Relaxed point defects in InBiTe2 (R-3m)

Each is one defect in a periodic cell, named by the atoms that it adds and removes. Nearby atoms may have rearranged, and its site needn't be the most stable one. Unless it was free, the lattice is the bulk crystal's, which may come from another functional.

One interstitial H atom (Bi8HIn8Te16), relaxed in r2SCAN+rVV10 with the lattice free:
33
Lattice="4.5538 7.8874 0.0001 0 -15.7747 0 0.0002 -26.2912 -14.6484" pbc="T T T"
In 0.011 -34.188 -14.565
In 2.277 -22.337 -14.565
In 4.542 -18.414 -14.565
H 2.277 -35.496 -13.486
Te 2.277 -32.62 -12.704
Te 0.214 -29.047 -12.704
Te 4.339 -29.047 -12.704
Te 2.277 -24.98 -12.652
Bi 2.277 -19.722 -11.629
Bi 2.277 -27.605 -10.83
Bi 0.003 -23.667 -10.83
Bi 4.551 -23.667 -10.83
Te 2.277 -22.33 -9.109
Te 0.018 -18.417 -9.109
Te 4.536 -18.417 -9.109
Te 2.277 -14.463 -9.043
In 2.277 -24.98 -7.384
In 0.043 -21.011 -7.296
In 4.51 -21.011 -7.296
In 2.277 -17.142 -7.296
Te 0.011 -23.672 -5.414
Te 2.277 -19.722 -5.39
Te 2.277 -11.821 -5.414
Te 4.542 -7.897 -5.414
Bi 2.277 -14.463 -3.683
Bi 0.018 -10.509 -3.635
Bi 4.535 -10.509 -3.635
Bi 2.277 -6.597 -3.635
Te 0.013 -13.157 -1.824
Te 2.277 -9.205 -1.833
Te 2.277 -1.302 -1.824
Te 4.54 2.618 -1.823
In 2.277 -3.947 -0.136
